Relaxed surfaces of Al (P-3m1)

Miller indices refer to the conventional cell with roughly a = 5.6 Å, c = 27.5 Å. A slab's termination, or an adsorbate's site, needn't be the most stable one. Unless it was free, the lattice is the bulk crystal's, which may come from another functional.

A (0001) slab (Al90), relaxed in r2SCAN:
90
Lattice="5.6262 0 0 0 9.7449 0 0 0 41.2327" pbc="T T F"
Al 0 9.711 6.918
Al 1.43 0.862 9.012
Al 4.197 0.862 9.012
Al 0 3.28 9.007
Al 2.813 3.293 9.02
Al 1.416 5.683 9.021
Al 4.21 5.683 9.021
Al 0 8.06 9.018
Al 2.813 8.132 8.977
Al 0 1.644 11.342
Al 2.813 1.639 11.33
Al 1.409 8.942 11.338
Al 4.218 8.942 11.338
Al 1.406 4.078 11.354
Al 4.221 4.078 11.354
Al 0 6.507 11.352
Al 2.813 6.51 11.352
Al 2.813 0.013 13.641
Al 0 0.01 13.656
Al 1.41 2.443 13.66
Al 4.216 2.443 13.66
Al 0 4.884 13.675
Al 2.813 4.885 13.663
Al 1.406 7.321 13.657
Al 4.22 7.321 13.657
Al 1.407 0.819 15.977
Al 4.219 0.819 15.977
Al 0 3.251 15.984
Al 2.813 3.255 15.99
Al 1.408 5.693 15.992
Al 4.218 5.693 15.992
Al 0 8.13 15.977
Al 2.813 8.132 15.978
Al 0 1.627 18.304
Al 2.813 1.628 18.307
Al 1.406 4.065 18.306
Al 4.221 4.065 18.306
Al 0 6.505 18.309
Al 2.813 6.503 18.308
Al 1.405 8.939 18.305
Al 4.221 8.939 18.305
Al 0 0.002 20.622
Al 1.407 2.436 20.616
Al 4.22 2.436 20.616
Al 0 4.875 20.615
Al 2.813 4.871 20.611
Al 1.407 7.309 20.616
Al 4.22 7.309 20.616
Al 2.813 9.743 20.617
Al 1.408 0.807 22.927
Al 4.219 0.807 22.927
Al 0 3.245 22.926
Al 2.813 3.246 22.929
Al 1.408 5.678 22.927
Al 4.218 5.678 22.927
Al 0 8.115 22.924
Al 2.813 8.113 22.924
Al 0 1.617 25.243
Al 2.813 1.621 25.249
Al 1.405 8.925 25.241
Al 4.221 8.925 25.241
Al 1.406 4.054 25.255
Al 4.22 4.054 25.255
Al 0 6.486 25.255
Al 2.813 6.487 25.256
Al 1.403 2.429 27.572
Al 4.223 2.429 27.572
Al 0 4.859 27.592
Al 2.813 4.863 27.577
Al 1.407 7.297 27.575
Al 4.219 7.297 27.575
Al 0 9.733 27.569
Al 2.813 9.733 27.558
Al 1.408 0.795 29.879
Al 4.219 0.795 29.879
Al 0 3.234 29.903
Al 2.813 3.229 29.891
Al 1.404 5.675 29.895
Al 4.222 5.675 29.895
Al 0 8.108 29.88
Al 2.813 8.11 29.881
Al 0 1.58 32.213
Al 2.813 1.592 32.225
Al 1.384 4.01 32.221
Al 4.243 4.01 32.221
Al 2.813 6.557 32.215
Al 1.397 8.935 32.212
Al 4.229 8.935 32.212
Al 0 6.485 32.256
Al 2.813 4.907 34.314

A (10-13) slab (Al135), relaxed in r2SCAN with the first 61 atoms held:
135
Lattice="5.6262 0 0 2.8131 30.9782 0 0 0 28.0845" pbc="T T F"
Al 2.813 29.691 11.256
Al 5.626 29.735 11.325
Al 1.406 14.461 11.395
Al 4.22 14.461 11.395
Al 1.404 1.185 11.66
Al 4.222 1.185 11.66
Al 2.813 16.876 11.766
Al 5.626 16.883 11.773
Al 2.813 3.613 12.037
Al 5.626 3.626 12.05
Al 4.215 19.301 12.146
Al 7.038 19.301 12.146
Al 1.409 6.047 12.419
Al 4.218 6.047 12.419
Al 2.813 21.744 12.533
Al 5.626 21.693 12.502
Al 2.813 8.47 12.794
Al 5.626 8.467 12.792
Al 4.254 24.146 12.917
Al 6.998 24.146 12.917
Al 1.407 10.891 13.168
Al 4.22 10.891 13.168
Al 2.813 26.38 13.168
Al 4.254 28.614 13.42
Al 6.998 28.614 13.42
Al 2.813 13.315 13.545
Al 5.626 13.312 13.543
Al 5.626 0.037 13.804
Al 2.813 0.089 13.835
Al 4.222 15.735 13.917
Al 7.031 15.735 13.917
Al 1.401 2.481 14.19
Al 4.225 2.481 14.19
Al 2.813 18.155 14.286
Al 5.626 18.169 14.3
Al 2.813 4.899 14.564
Al 5.626 4.906 14.57
Al 4.217 20.597 14.677
Al 7.035 20.597 14.677
Al 1.407 7.32 14.942
Al 4.22 7.32 14.942
Al 5.626 23.025 15.012
Al 2.813 23.069 15.081
Al 2.813 9.741 15.316
Al 5.626 9.741 15.316
Al 2.813 27.436 15.621
Al 5.626 27.392 15.552
Al 1.407 12.162 15.691
Al 4.22 12.162 15.691
Al 4.222 29.864 15.956
Al 7.03 29.864 15.956
Al 2.813 14.584 16.068
Al 5.626 14.577 16.062
Al 2.813 1.327 16.346
Al 5.626 1.314 16.332
Al 4.225 17.002 16.442
Al 7.028 17.002 16.442
Al 1.404 3.748 16.715
Al 4.222 3.748 16.715
Al 2.813 19.394 16.798
Al 5.626 19.445 16.829
Al 2.812 1.268 7.044
Al 5.627 1.276 7.052
Al 1.408 3.658 7.38
Al 4.218 3.658 7.381
Al 2.813 6.032 7.709
Al 5.626 6.034 7.711
Al 1.404 8.415 8.086
Al 4.221 8.415 8.086
Al 2.813 10.806 8.461
Al 5.626 10.806 8.457
Al 1.406 13.201 8.841
Al 4.221 13.201 8.842
Al 5.623 28.607 8.859
Al 4.198 30.909 9.112
Al 7.053 30.908 9.11
Al 2.813 15.586 9.207
Al 5.626 15.594 9.215
Al 2.813 2.367 9.535
Al 5.626 2.406 9.543
Al 4.217 17.98 9.573
Al 7.035 17.98 9.573
Al 1.412 4.808 9.896
Al 4.214 4.808 9.895
Al 5.626 20.346 9.922
Al 2.813 20.357 9.941
Al 2.813 7.226 10.265
Al 5.626 7.214 10.26
Al 4.222 22.713 10.312
Al 7.029 22.712 10.315
Al 1.406 9.638 10.638
Al 4.221 9.638 10.639
Al 2.811 25.029 10.634
Al 5.625 25.032 10.67
Al 4.212 27.35 10.87
Al 7.037 27.35 10.869
Al 2.813 12.049 11.019
Al 5.626 12.053 11.021
Al 2.814 6.15 17.095
Al 5.626 6.158 17.093
Al 4.201 21.916 17.244
Al 7.056 21.917 17.244
Al 5.63 24.23 17.404
Al 1.406 8.57 17.471
Al 4.22 8.57 17.471
Al 4.186 26.436 17.744
Al 7.068 26.439 17.746
Al 5.627 10.981 17.849
Al 2.814 10.983 17.852
Al 5.626 28.769 18.117
Al 1.407 13.386 18.222
Al 4.22 13.386 18.221
Al 2.812 28.83 18.177
Al 1.411 0.195 18.527
Al 4.213 0.194 18.528
Al 2.814 15.805 18.57
Al 5.627 15.799 18.574
Al 2.812 2.591 18.902
Al 5.626 2.608 18.889
Al 4.221 18.225 19.027
Al 7.031 18.225 19.027
Al 1.41 4.996 19.275
Al 4.217 4.997 19.275
Al 2.814 20.597 19.276
Al 5.627 20.612 19.296
Al 2.813 7.393 19.647
Al 5.627 7.392 19.653
Al 1.408 9.778 20.026
Al 4.22 9.779 20.027
Al 2.814 12.156 20.402
Al 5.627 12.156 20.397
Al 1.407 14.522 20.744
Al 4.221 14.522 20.744
Al 2.814 16.896 21.079
Al 5.627 16.896 21.083

A (20-23) slab (Al225), relaxed in r2SCAN with the first 82 atoms held:
225
Lattice="5.6262 0 0 2.8131 56.5473 0 0 0 25.7452" pbc="T T F"
Al 1.412 3.347 10.843
Al 4.215 3.347 10.843
Al 2.813 31.603 10.841
Al 5.626 31.619 10.851
Al 2.813 0.88 11.023
Al 5.626 0.937 11.041
Al 4.222 29.153 11.027
Al 7.03 29.153 11.027
Al 5.626 26.653 11.198
Al 4.185 55.001 11.197
Al 7.068 55.001 11.197
Al 2.813 26.712 11.255
Al 5.626 52.769 11.461
Al 2.813 22.337 11.724
Al 5.626 22.279 11.667
Al 4.185 50.537 11.725
Al 7.068 50.537 11.725
Al 1.409 19.838 11.894
Al 4.217 19.838 11.894
Al 2.813 48.053 11.88
Al 5.626 48.11 11.898
Al 2.813 17.372 12.07
Al 5.626 17.388 12.081
Al 4.225 45.643 12.079
Al 7.028 45.643 12.079
Al 1.404 14.931 12.263
Al 4.222 14.931 12.263
Al 2.813 43.203 12.266
Al 5.626 43.195 12.262
Al 2.813 12.49 12.452
Al 5.626 12.486 12.45
Al 4.22 40.76 12.451
Al 7.033 40.76 12.451
Al 1.407 10.043 12.638
Al 4.22 10.043 12.638
Al 2.813 38.317 12.638
Al 5.626 38.317 12.638
Al 2.813 7.601 12.825
Al 5.626 7.597 12.824
Al 4.22 35.874 12.825
Al 7.033 35.874 12.825
Al 1.409 5.156 13.012
Al 4.218 5.156 13.012
Al 2.813 33.431 13.009
Al 5.626 33.439 13.013
Al 2.813 2.699 13.194
Al 5.626 2.715 13.205
Al 4.225 30.991 13.196
Al 7.028 30.991 13.196
Al 1.404 0.249 13.381
Al 4.222 0.249 13.381
Al 5.626 28.524 13.377
Al 2.813 28.581 13.395
Al 1.441 26.097 13.55
Al 4.185 26.097 13.55
Al 2.813 54.297 13.551
Al 5.626 54.356 13.608
Al 5.626 23.865 13.814
Al 2.813 49.922 14.02
Al 1.441 21.633 14.078
Al 4.185 21.633 14.078
Al 5.626 49.981 14.078
Al 2.813 19.15 14.234
Al 4.222 47.482 14.248
Al 7.03 47.482 14.248
Al 5.626 19.207 14.252
Al 1.401 16.74 14.432
Al 4.225 16.74 14.432
Al 2.813 45.032 14.434
Al 5.626 45.015 14.424
Al 2.813 14.3 14.62
Al 5.626 14.292 14.615
Al 4.218 42.575 14.616
Al 7.035 42.575 14.616
Al 1.407 11.856 14.804
Al 4.22 11.856 14.804
Al 2.813 40.13 14.804
Al 5.626 40.134 14.805
Al 2.813 9.414 14.991
Al 5.626 9.414 14.991
Al 4.22 37.687 14.991
Al 7.033 37.687 14.991
Al 2.815 23.364 6.956
Al 5.626 23.378 7.016
Al 1.405 20.986 7.193
Al 4.223 20.986 7.192
Al 2.815 49.266 7.219
Al 5.629 49.255 7.194
Al 2.814 18.596 7.319
Al 5.629 18.577 7.311
Al 4.221 46.841 7.35
Al 7.035 46.84 7.35
Al 1.411 16.16 7.492
Al 4.22 16.162 7.493
Al 2.814 44.425 7.505
Al 5.627 44.418 7.519
Al 2.815 13.723 7.67
Al 5.628 13.732 7.676
Al 4.221 41.991 7.674
Al 7.032 41.992 7.674
Al 1.409 11.296 7.865
Al 4.222 11.297 7.865
Al 2.814 39.565 7.873
Al 5.627 39.564 7.866
Al 2.815 8.875 8.047
Al 5.627 8.878 8.047
Al 4.221 37.133 8.048
Al 7.033 37.134 8.05
Al 1.403 6.457 8.239
Al 4.225 6.458 8.24
Al 2.813 34.713 8.239
Al 5.627 34.714 8.241
Al 2.815 4.044 8.43
Al 5.626 4.028 8.429
Al 4.218 32.29 8.434
Al 7.037 32.289 8.435
Al 1.406 1.654 8.621
Al 4.22 1.654 8.624
Al 2.813 29.871 8.633
Al 5.629 29.907 8.617
Al 1.376 27.482 8.825
Al 4.252 27.483 8.826
Al 5.627 55.791 8.844
Al 2.816 25.211 8.948
Al 2.813 55.803 8.86
Al 2.814 51.119 9.338
Al 5.627 51.127 9.263
Al 1.385 22.886 9.391
Al 4.243 22.887 9.391
Al 5.626 20.387 9.544
Al 2.814 20.439 9.562
Al 4.222 48.668 9.574
Al 7.033 48.667 9.573
Al 1.413 17.987 9.713
Al 4.217 17.988 9.713
Al 2.814 46.233 9.713
Al 5.627 46.247 9.724
Al 2.815 15.554 9.89
Al 5.627 15.551 9.897
Al 4.222 43.798 9.904
Al 7.032 43.799 9.903
Al 1.407 13.108 10.071
Al 4.221 13.108 10.072
Al 2.813 41.374 10.079
Al 5.626 41.369 10.076
Al 2.815 10.672 10.262
Al 5.627 10.675 10.264
Al 4.22 38.945 10.265
Al 7.032 38.945 10.265
Al 1.408 8.235 10.452
Al 4.221 8.235 10.451
Al 2.812 36.509 10.451
Al 5.627 36.504 10.452
Al 2.814 5.786 10.638
Al 5.627 5.784 10.635
Al 4.218 34.055 10.644
Al 7.035 34.055 10.645
Al 1.405 6.974 15.201
Al 4.221 6.973 15.202
Al 2.814 35.249 15.2
Al 5.626 35.26 15.199
Al 2.813 4.539 15.383
Al 5.624 4.539 15.39
Al 4.221 32.804 15.383
Al 7.029 32.806 15.382
Al 1.402 2.115 15.569
Al 4.221 2.114 15.568
Al 5.625 30.346 15.568
Al 2.812 30.374 15.577
Al 1.415 27.909 15.726
Al 4.212 27.91 15.727
Al 2.812 56.208 15.707
Al 5.626 56.257 15.72
Al 2.813 25.361 15.882
Al 5.626 25.498 15.931
Al 4.241 53.748 15.882
Al 7.008 53.747 15.881
Al 2.813 20.969 16.307
Al 5.624 21.058 16.331
Al 2.809 51.431 16.314
Al 4.251 49.166 16.439
Al 6.997 49.164 16.439
Al 2.812 46.771 16.646
Al 1.409 18.513 16.72
Al 4.217 18.512 16.717
Al 5.623 46.739 16.655
Al 2.814 16.113 16.834
Al 5.624 16.094 16.825
Al 4.216 44.345 16.826
Al 7.033 44.345 16.827
Al 1.409 13.67 17.014
Al 4.217 13.67 17.013
Al 2.813 41.936 17.01
Al 5.625 41.939 17.013
Al 2.813 11.242 17.205
Al 5.624 11.249 17.205
Al 4.219 39.497 17.206
Al 7.032 39.498 17.209
Al 1.406 8.819 17.388
Al 4.218 8.818 17.389
Al 2.813 37.061 17.392
Al 5.625 37.061 17.393
Al 2.811 6.379 17.599
Al 5.624 6.391 17.613
Al 4.218 34.63 17.596
Al 7.032 34.63 17.595
Al 1.402 3.947 17.795
Al 4.22 3.946 17.793
Al 2.812 32.195 17.785
Al 5.624 32.206 17.763
Al 5.625 1.514 17.95
Al 2.81 1.539 17.965
Al 4.214 29.785 17.958
Al 7.036 29.786 17.958
Al 2.812 27.341 18.087
Al 5.626 27.421 18.138
Al 4.222 55.66 18.069
Al 7.028 55.659 18.069
Al 1.366 25.001 18.241
Al 4.26 25.002 18.241
Al 2.814 22.789 18.313
Al 2.811 53.281 18.305
Al 5.625 53.272 18.255
Al 1.365 20.519 18.635
Al 4.257 20.517 18.635

A (20-23) slab (Al225), relaxed in r2SCAN with the first 86 atoms held:
225
Lattice="5.6262 0 0 2.8131 56.5473 0 0 0 26.4709" pbc="T T F"
Al 2.813 16.819 11.109
Al 5.626 16.811 11.104
Al 4.218 45.094 11.105
Al 7.035 45.094 11.105
Al 1.407 14.375 11.293
Al 4.22 14.375 11.293
Al 2.813 42.649 11.293
Al 5.626 42.653 11.294
Al 2.813 11.933 11.48
Al 5.626 11.933 11.48
Al 4.22 40.206 11.48
Al 7.033 40.206 11.48
Al 1.407 9.49 11.667
Al 4.22 9.49 11.667
Al 2.813 37.76 11.666
Al 5.626 37.764 11.667
Al 2.813 7.046 11.851
Al 5.626 7.054 11.856
Al 4.222 35.319 11.855
Al 7.031 35.319 11.855
Al 1.401 4.607 12.038
Al 4.225 4.607 12.038
Al 2.813 32.878 12.047
Al 5.626 32.862 12.037
Al 5.626 2.14 12.219
Al 2.813 2.196 12.237
Al 4.217 30.412 12.223
Al 7.035 30.412 12.223
Al 2.813 27.913 12.393
Al 4.254 56.26 12.393
Al 6.998 56.26 12.393
Al 5.626 27.971 12.451
Al 2.813 54.028 12.657
Al 2.813 23.538 12.863
Al 5.626 23.597 12.92
Al 4.254 51.796 12.921
Al 6.998 51.796 12.921
Al 1.404 21.097 13.09
Al 4.222 21.097 13.09
Al 5.626 49.313 13.076
Al 2.813 49.37 13.094
Al 2.813 18.647 13.277
Al 5.626 18.631 13.266
Al 4.215 46.902 13.275
Al 7.038 46.902 13.275
Al 1.409 16.19 13.459
Al 4.218 16.19 13.459
Al 2.813 44.455 13.457
Al 5.626 44.463 13.462
Al 2.813 13.746 13.646
Al 5.626 13.749 13.647
Al 4.22 42.019 13.646
Al 7.033 42.019 13.646
Al 1.407 11.303 13.833
Al 4.22 11.303 13.833
Al 2.813 39.577 13.833
Al 5.626 39.577 13.833
Al 2.813 8.857 14.019
Al 5.626 8.86 14.02
Al 4.22 37.134 14.02
Al 7.033 37.134 14.02
Al 1.404 6.416 14.208
Al 4.222 6.416 14.208
Al 2.813 34.698 14.209
Al 5.626 34.69 14.205
Al 2.813 3.975 14.4
Al 5.626 3.959 14.39
Al 4.215 32.251 14.392
Al 7.038 32.251 14.392
Al 1.409 1.509 14.577
Al 4.217 1.509 14.577
Al 2.813 29.783 14.572
Al 5.626 29.84 14.591
Al 1.372 27.357 14.746
Al 4.254 27.357 14.746
Al 5.626 55.556 14.747
Al 2.813 55.615 14.804
Al 2.813 25.125 15.01
Al 5.626 51.182 15.216
Al 1.372 22.893 15.274
Al 4.254 22.893 15.274
Al 2.813 51.241 15.273
Al 5.626 20.41 15.43
Al 2.813 20.466 15.448
Al 4.217 48.741 15.444
Al 7.035 48.741 15.444
Al 1.408 10.655 6.974
Al 4.219 10.655 6.974
Al 2.813 8.267 7.144
Al 5.626 8.264 7.151
Al 1.407 5.851 7.291
Al 4.218 5.851 7.291
Al 2.813 3.41 7.489
Al 5.626 3.445 7.48
Al 1.384 0.984 7.722
Al 4.24 0.983 7.721
Al 5.624 55.217 7.999
Al 5.627 24.637 8.161
Al 2.814 24.659 8.227
Al 2.813 50.512 8.328
Al 4.192 52.953 8.259
Al 7.062 52.953 8.259
Al 1.412 22.265 8.412
Al 4.215 22.265 8.41
Al 5.628 50.572 8.369
Al 2.814 19.838 8.512
Al 5.626 19.863 8.53
Al 4.224 48.125 8.506
Al 7.031 48.126 8.508
Al 1.405 17.433 8.691
Al 4.222 17.431 8.69
Al 2.813 45.685 8.717
Al 5.626 45.697 8.7
Al 2.813 15.012 8.895
Al 5.626 15.001 8.887
Al 4.221 43.27 8.894
Al 7.032 43.271 8.894
Al 1.406 12.58 9.022
Al 4.221 12.579 9.025
Al 2.812 40.846 9.087
Al 5.626 40.844 9.082
Al 2.813 10.094 9.329
Al 5.627 10.092 9.332
Al 4.218 38.417 9.258
Al 7.035 38.416 9.255
Al 1.409 7.639 9.508
Al 4.217 7.639 9.508
Al 2.813 35.98 9.462
Al 5.626 35.982 9.468
Al 2.812 5.179 9.677
Al 5.627 5.197 9.688
Al 4.222 33.557 9.659
Al 7.032 33.557 9.658
Al 5.626 31.123 9.831
Al 2.815 31.155 9.833
Al 1.4 2.754 9.877
Al 4.226 2.754 9.878
Al 2.813 0.293 10.111
Al 5.627 0.253 10.064
Al 5.627 26.473 10.145
Al 1.441 28.728 10.051
Al 4.187 28.727 10.051
Al 2.813 52.393 10.543
Al 1.43 24.162 10.597
Al 4.197 24.162 10.596
Al 5.628 52.472 10.587
Al 4.224 49.972 10.736
Al 7.03 49.973 10.736
Al 2.814 21.649 10.755
Al 5.626 21.701 10.766
Al 1.404 19.24 10.906
Al 4.224 19.241 10.906
Al 2.814 47.539 10.903
Al 5.627 47.517 10.894
Al 4.215 17.993 15.65
Al 1.41 17.996 15.652
Al 2.811 46.288 15.651
Al 5.626 46.297 15.658
Al 2.812 15.563 15.834
Al 5.625 15.564 15.834
Al 4.221 43.861 15.821
Al 7.03 43.86 15.821
Al 1.404 13.115 16.016
Al 4.22 13.114 16.014
Al 2.812 41.404 15.999
Al 5.627 41.403 15.998
Al 2.812 10.684 16.204
Al 5.626 10.68 16.202
Al 4.217 38.958 16.18
Al 7.034 38.957 16.18
Al 1.408 8.248 16.383
Al 4.217 8.248 16.382
Al 2.812 36.474 16.486
Al 5.626 36.469 16.476
Al 2.813 5.811 16.571
Al 5.626 5.814 16.569
Al 4.217 34.036 16.592
Al 7.035 34.034 16.592
Al 1.408 3.378 16.75
Al 4.216 3.378 16.75
Al 2.813 31.601 16.768
Al 5.625 31.636 16.79
Al 2.813 0.921 16.911
Al 5.625 0.971 16.926
Al 4.227 29.2 16.921
Al 7.024 29.2 16.921
Al 2.812 26.81 17.149
Al 5.627 26.77 17.094
Al 4.195 55.009 17.069
Al 7.058 55.011 17.069
Al 5.628 52.687 17.511
Al 2.812 22.104 17.627
Al 5.627 22.092 17.611
Al 4.187 50.423 17.644
Al 7.065 50.422 17.645
Al 1.407 19.697 17.858
Al 4.219 19.698 17.857
Al 2.812 48.004 17.876
Al 5.625 48.038 17.852
Al 2.811 17.306 18.066
Al 5.627 17.321 18.06
Al 4.22 45.628 18.057
Al 7.029 45.629 18.056
Al 1.403 14.893 18.227
Al 4.222 14.893 18.227
Al 2.812 43.211 18.214
Al 5.625 43.213 18.218
Al 2.811 12.483 18.413
Al 5.626 12.478 18.415
Al 4.22 40.798 18.372
Al 7.031 40.798 18.37
Al 5.626 38.406 18.549
Al 1.405 10.065 18.59
Al 4.218 10.066 18.59
Al 2.812 38.404 18.551
Al 2.811 7.643 18.774
Al 5.625 7.626 18.768
Al 1.409 5.204 18.953
Al 4.215 5.205 18.954
Al 2.813 2.777 19.135
Al 5.625 2.794 19.146
Al 1.402 0.379 19.265
Al 4.224 0.38 19.266
Al 2.814 54.541 19.439
Al 5.626 54.552 19.489

A (0001) slab (Al45), relaxed in r2SCAN with the first 32 atoms held:
45
Lattice="5.6262 0 0 -2.8131 4.8724 0 0 0 39.2162" pbc="T T F"
Al 0 1.627 11.347
Al -1.404 4.059 11.347
Al 1.404 4.059 11.347
Al 2.813 1.624 11.407
Al 0 0 13.666
Al -1.401 2.439 13.684
Al 1.401 2.439 13.684
Al 0 4.867 13.684
Al 1.404 0.811 15.992
Al 4.222 0.811 15.992
Al 0 3.248 16.001
Al 2.813 3.251 15.992
Al 0 1.624 18.305
Al 2.813 1.624 18.301
Al -1.407 4.06 18.305
Al 1.407 4.06 18.305
Al 0 0 20.616
Al 2.813 0 20.616
Al -1.407 2.436 20.616
Al 1.407 2.436 20.616
Al 1.406 0.812 22.928
Al 4.22 0.812 22.928
Al 0 3.248 22.931
Al 2.813 3.248 22.928
Al 0 1.622 25.241
Al 2.813 1.624 25.232
Al -1.409 4.062 25.241
Al 1.409 4.062 25.241
Al 2.813 0.006 27.549
Al 1.412 2.433 27.549
Al 4.215 2.433 27.549
Al 0 0 27.567
Al 0 0 6.906
Al 1.429 0.825 9.048
Al 4.198 0.825 9.048
Al 0 3.248 8.951
Al 2.813 3.223 9.048
Al 1.408 0.813 29.868
Al 4.218 0.813 29.868
Al 0 3.248 29.866
Al 2.813 3.246 29.868
Al 0 1.627 32.21
Al 2.813 1.624 32.213
Al -1.404 4.059 32.21
Al 1.404 4.059 32.21

A (10-13) slab (Al135), relaxed in r2SCAN with the first 65 atoms held:
135
Lattice="5.6262 0 0 2.8131 30.9782 0 0 0 28.4686" pbc="T T F"
Al 2.813 29.691 11.256
Al 5.626 29.735 11.325
Al 1.406 14.461 11.395
Al 4.22 14.461 11.395
Al 1.404 1.185 11.66
Al 4.222 1.185 11.66
Al 2.813 16.876 11.766
Al 5.626 16.883 11.773
Al 2.813 3.613 12.037
Al 5.626 3.626 12.05
Al 4.215 19.301 12.146
Al 7.038 19.301 12.146
Al 1.409 6.047 12.419
Al 4.218 6.047 12.419
Al 2.813 21.744 12.533
Al 5.626 21.693 12.502
Al 2.813 8.47 12.794
Al 5.626 8.467 12.792
Al 4.254 24.146 12.917
Al 6.998 24.146 12.917
Al 1.407 10.891 13.168
Al 4.22 10.891 13.168
Al 2.813 26.38 13.168
Al 4.254 28.614 13.42
Al 6.998 28.614 13.42
Al 2.813 13.315 13.545
Al 5.626 13.312 13.543
Al 5.626 0.037 13.804
Al 2.813 0.089 13.835
Al 4.222 15.735 13.917
Al 7.031 15.735 13.917
Al 1.401 2.481 14.19
Al 4.225 2.481 14.19
Al 2.813 18.155 14.286
Al 5.626 18.169 14.3
Al 2.813 4.899 14.564
Al 5.626 4.906 14.57
Al 4.217 20.597 14.677
Al 7.035 20.597 14.677
Al 1.407 7.32 14.942
Al 4.22 7.32 14.942
Al 5.626 23.025 15.012
Al 2.813 23.069 15.081
Al 2.813 9.741 15.316
Al 5.626 9.741 15.316
Al 2.813 27.436 15.621
Al 5.626 27.392 15.552
Al 1.407 12.162 15.691
Al 4.22 12.162 15.691
Al 4.222 29.864 15.956
Al 7.03 29.864 15.956
Al 2.813 14.584 16.068
Al 5.626 14.577 16.062
Al 2.813 1.327 16.346
Al 5.626 1.314 16.332
Al 4.225 17.002 16.442
Al 7.028 17.002 16.442
Al 1.404 3.748 16.715
Al 4.222 3.748 16.715
Al 2.813 19.394 16.798
Al 5.626 19.445 16.829
Al 2.813 6.167 17.088
Al 5.626 6.171 17.09
Al 4.185 21.847 17.213
Al 7.068 21.847 17.213
Al 2.813 1.253 7.083
Al 5.623 1.254 7.086
Al 1.405 3.656 7.378
Al 4.219 3.666 7.374
Al 2.812 6.047 7.71
Al 5.626 6.045 7.705
Al 1.405 8.43 8.08
Al 4.221 8.429 8.081
Al 2.815 10.82 8.46
Al 5.627 10.819 8.457
Al 1.405 13.221 8.836
Al 4.221 13.22 8.835
Al 2.812 15.603 9.209
Al 5.625 15.61 9.215
Al 4.219 30.929 9.166
Al 7.032 30.935 9.162
Al 2.814 2.409 9.547
Al 5.625 2.416 9.547
Al 4.216 18.013 9.59
Al 7.038 18.011 9.589
Al 1.406 4.823 9.89
Al 4.218 4.819 9.888
Al 5.629 20.395 9.939
Al 2.81 20.411 9.957
Al 2.813 7.236 10.26
Al 5.628 7.233 10.258
Al 4.231 22.768 10.33
Al 7.033 22.806 10.353
Al 1.406 9.642 10.638
Al 4.221 9.642 10.638
Al 2.854 25.13 10.669
Al 5.587 25.137 10.711
Al 2.815 12.048 11.015
Al 5.627 12.048 11.016
Al 7.01 27.361 11.028
Al 5.643 24.166 17.448
Al 1.406 8.581 17.469
Al 4.22 8.579 17.47
Al 4.188 26.393 17.721
Al 7.063 26.41 17.746
Al 2.814 10.984 17.845
Al 5.625 10.986 17.846
Al 5.624 28.745 18.115
Al 1.408 13.388 18.224
Al 4.217 13.388 18.225
Al 2.812 28.795 18.165
Al 1.41 0.18 18.526
Al 4.212 0.182 18.518
Al 2.813 15.801 18.595
Al 5.628 15.793 18.597
Al 2.81 2.582 18.901
Al 5.631 2.587 18.887
Al 4.223 18.197 18.939
Al 7.028 18.198 18.939
Al 1.407 5.008 19.27
Al 4.221 5.003 19.269
Al 2.812 20.624 19.325
Al 5.626 20.663 19.334
Al 2.815 7.399 19.646
Al 5.626 7.398 19.649
Al 1.407 9.801 20.03
Al 4.221 9.802 20.03
Al 2.814 12.188 20.405
Al 5.626 12.188 20.402
Al 1.408 14.565 20.778
Al 4.22 14.567 20.777
Al 2.814 16.946 21.112
Al 5.629 16.941 21.116
Al 4.225 19.35 21.409
Al 7.031 19.354 21.406
